Relaxed structures: P63/mmc TaS2(0001) on I41/a CaWO4(101)

10 cells of TaS2(0001) on 3 of CaWO4(101), with [11-20] along [11-1]; the film is strained by +4.5% and −2.7% in the plane and −0.5% along its normal. The learned potential PET-MAD placed the film on the substrate, for up to three pairs of terminations. DFT then relaxed up to 6 Å on each side of the interface, with the rest of the substrate held and the rest of the film rigid, and the same atoms of each slab alone.

The interface (24 Ca, 96 O, 40 S, 20 Ta and 24 W atoms), relaxed in r2SCAN+rVV10:
204
Lattice="-2.6108 6.2051 0 -13.0542 -6.2051 0 0 0 43.2" pbc="T T F"
O -11.525 -0.638 6.8
O -6.303 -0.638 6.8
O -3.692 5.567 6.8
O -9.79 -2.88 7.23
Ca -12.992 1.134 7.22
Ca -7.77 1.134 7.22
Ca -2.549 1.134 7.22
O -7.179 3.325 7.23
O -1.957 3.325 7.23
O -12.318 -3.765 7.719
O -9.708 2.44 7.719
O -4.486 2.44 7.719
W -10.482 -1.44 7.989
W -5.26 -1.44 7.989
W -2.649 4.766 7.989
O -14.315 -0.343 8.327
O -9.094 -0.343 8.327
O -3.872 -0.343 8.327
O -11.675 0.955 9.052
O -6.453 0.955 9.052
O -1.232 0.955 9.052
W -13.03 -3.996 9.317
W -10.42 2.209 9.317
W -5.198 2.209 9.317
O -11.336 -1.834 9.537
O -6.115 -1.834 9.537
O -3.504 4.371 9.537
O -13.896 -2.603 10.039
O -8.674 -2.603 10.039
O -6.063 3.603 10.039
O -11.735 -4.568 10.414
O -9.124 1.637 10.414
O -3.903 1.637 10.414
Ca -13.057 -0.41 10.48
Ca -7.835 -0.41 10.48
Ca -2.614 -0.41 10.48
Ca -10.445 -2.925 11.64
Ca -7.834 3.281 11.64
Ca -2.612 3.281 11.64
O -11.699 1.261 11.716
O -6.477 1.261 11.716
O -1.256 1.261 11.716
O -14.847 -0.705 12.12
O -9.625 -0.705 12.12
O -4.404 -0.705 12.12
O -12.236 -1.484 12.482
O -7.014 -1.484 12.482
O -4.403 4.721 12.482
W -13.054 -5.493 12.852
W -10.443 0.712 12.852
W -5.222 0.712 12.852
O -11.795 -4.261 13.182
O -9.184 1.944 13.182
O -3.962 1.944 13.182
O -14.314 -3.072 13.705
O -9.092 -3.072 13.705
O -6.481 3.133 13.705
W -13.054 -1.841 14.036
W -7.832 -1.841 14.036
W -5.222 4.364 14.036
O -11.262 0.355 14.406
O -6.04 0.355 14.406
O -0.818 0.355 14.406
O -13.872 -0.424 14.767
O -8.651 -0.424 14.767
O -3.429 -0.424 14.767
Ca -10.443 -4.394 15.22
O -11.795 -2.384 15.19
O -6.573 -2.384 15.19
Ca -7.832 1.811 15.22
Ca -2.611 1.811 15.22
O -3.962 3.821 15.19
O -14.314 -2.753 16.435
O -9.092 -2.753 16.435
Ca -10.443 -0.742 16.404
Ca -5.222 -0.742 16.404
O -6.481 3.452 16.435
Ca -2.611 5.463 16.404
O -12.236 -4.713 16.858
O -9.625 1.492 16.858
O -4.404 1.492 16.858
O -12.236 0.713 17.219
O -7.014 0.713 17.219
O -1.793 0.713 17.219
W -13.054 -3.296 17.589
W -7.832 -3.296 17.589
W -5.222 2.909 17.589
O -11.795 -2.064 17.919
O -6.573 -2.064 17.919
O -3.962 4.141 17.919
O -14.314 -0.875 18.442
O -9.092 -0.875 18.442
O -3.87 -0.875 18.442
W -13.054 0.356 18.773
W -7.832 0.356 18.773
W -2.611 0.356 18.773
O -13.872 -3.653 19.143
O -8.651 -3.653 19.143
O -6.04 2.552 19.143
O -11.262 -4.432 19.504
O -8.651 1.773 19.504
O -3.429 1.773 19.504
O -11.795 -0.193 19.912
O -6.583 -0.195 19.922
O -1.355 -0.191 19.916
Ca -10.441 -2.204 19.98
Ca -5.212 -2.203 19.979
Ca -2.611 4.007 19.959
Ca -13.056 -4.716 21.129
Ca -10.437 1.478 21.13
Ca -5.215 1.482 21.136
O -9.124 -0.553 21.208
O -14.352 -0.54 21.174
O -3.888 -0.544 21.19
O -12.207 -2.526 21.612
O -6.978 -2.531 21.603
O -4.37 3.686 21.6
O -9.565 -3.311 22.032
O -6.949 2.906 22.039
O -1.742 2.947 21.984
W -13.088 -1.122 22.302
W -7.825 -1.118 22.31
W -2.607 -1.103 22.312
O -11.835 0.132 22.58
O -6.569 0.13 22.598
O -1.372 0.17 22.592
O -11.799 -4.796 23.282
O -9.161 1.413 23.287
O -3.954 1.438 23.28
W -2.622 2.623 23.529
W -10.417 -3.684 23.578
W -7.797 2.546 23.591
O -13.846 -1.367 23.881
O -8.568 -1.389 23.889
O -3.385 -1.351 23.876
O -3.367 4.064 24.254
O -11.107 -2.251 24.356
O -5.895 -2.227 24.358
Ca -10.482 -0.065 24.405
Ca -5.26 -0.028 24.471
Ca -0.088 0.023 24.471
O -1.521 1.923 24.718
O -11.966 1.735 24.763
O -6.725 1.781 24.779
S -8.97 -3.3 27.331
S -12.395 -2.716 27.313
S -3.498 -1.478 27.333
S -6.907 -0.859 27.279
S -13.699 0.354 27.309
S -4.755 1.606 27.304
S -8.221 2.265 27.326
S -2.68 4.091 27.315
S -10.298 -0.211 27.372
S -1.375 0.934 27.398
Ta -6.334 2.804 28.849
Ta -12.553 -4.57 28.892
Ta -7.125 -2.718 28.872
Ta -10.557 -2.193 28.872
Ta -13.926 -1.539 28.888
Ta -5.116 -0.258 28.86
Ta -8.381 0.385 28.865
Ta -11.938 1.052 28.869
Ta -2.945 2.251 28.876
Ta -4.24 5.24 28.904
S -10.285 -0.216 30.345
S -8.964 -3.323 30.438
S -3.524 -1.487 30.393
S -6.899 -0.858 30.437
S -13.683 0.356 30.433
S -1.398 0.969 30.402
S -4.779 1.607 30.398
S -8.199 2.258 30.414
S -12.377 -2.708 30.456
S -2.686 4.085 30.46
S -10.838 -3.866 33.395
S -14.232 -3.246 33.395
S -5.356 -2.005 33.395
S -8.75 -1.384 33.395
S -12.144 -0.764 33.395
S -15.538 -0.143 33.395
S -3.267 0.478 33.395
S -6.661 1.098 33.395
S -10.055 1.718 33.395
S -4.572 3.58 33.395
Ta -12.675 -4.46 34.931
Ta -7.192 -2.598 34.931
Ta -10.586 -1.978 34.931
Ta -13.98 -1.357 34.931
Ta -1.709 -0.737 34.931
Ta -5.103 -0.116 34.931
Ta -8.497 0.504 34.931
Ta -11.891 1.125 34.931
Ta -3.014 2.366 34.931
Ta -6.409 2.986 34.931
S -10.834 -3.862 36.479
S -14.228 -3.242 36.479
S -5.351 -2.001 36.479
S -8.745 -1.38 36.479
S -12.14 -0.76 36.479
S -15.534 -0.139 36.479
S -3.263 0.481 36.479
S -6.657 1.102 36.479
S -10.051 1.722 36.479
S -4.568 3.584 36.479

The strained slab of P63/mmc TaS2(0001) alone (40 S and 20 Ta atoms), relaxed in r2SCAN+rVV10:
60
Lattice="-2.6108 6.2051 0 -13.0542 -6.2051 0 0 0 22.4" pbc="T T F"
S -8.99 -3.306 6.623
S -12.385 -2.686 6.623
S -3.507 -1.445 6.623
S -6.901 -0.824 6.624
S -10.296 -0.204 6.624
S -13.689 0.416 6.623
S -1.418 1.038 6.624
S -4.813 1.658 6.623
S -8.207 2.278 6.623
S -2.724 4.139 6.624
Ta -12.631 -4.565 8.172
Ta -7.151 -2.703 8.172
Ta -10.545 -2.084 8.172
Ta -13.938 -1.461 8.172
Ta -5.061 -0.22 8.172
Ta -8.456 0.4 8.172
Ta -11.851 1.021 8.172
Ta -2.974 2.26 8.172
Ta -6.367 2.882 8.172
Ta -4.279 5.364 8.172
S -8.991 -3.305 9.712
S -12.385 -2.684 9.712
S -3.508 -1.444 9.712
S -6.902 -0.823 9.712
S -10.296 -0.203 9.711
S -13.69 0.418 9.713
S -1.419 1.039 9.712
S -4.814 1.659 9.713
S -8.208 2.28 9.712
S -2.724 4.141 9.711
S -10.852 -3.797 12.673
S -14.246 -3.176 12.673
S -5.369 -1.935 12.673
S -8.763 -1.315 12.673
S -12.157 -0.694 12.673
S -15.551 -0.073 12.673
S -3.28 0.547 12.673
S -6.674 1.168 12.673
S -10.068 1.788 12.673
S -4.586 3.65 12.673
Ta -12.688 -4.39 14.209
Ta -7.205 -2.529 14.209
Ta -10.599 -1.908 14.209
Ta -13.993 -1.288 14.209
Ta -1.722 -0.667 14.209
Ta -5.116 -0.047 14.209
Ta -8.511 0.574 14.209
Ta -11.905 1.194 14.209
Ta -3.028 2.435 14.209
Ta -6.422 3.056 14.209
S -10.847 -3.793 15.757
S -14.242 -3.172 15.757
S -5.365 -1.931 15.757
S -8.759 -1.311 15.757
S -12.153 -0.69 15.757
S -15.547 -0.07 15.757
S -3.276 0.551 15.757
S -6.67 1.171 15.757
S -10.064 1.792 15.757
S -4.581 3.653 15.757
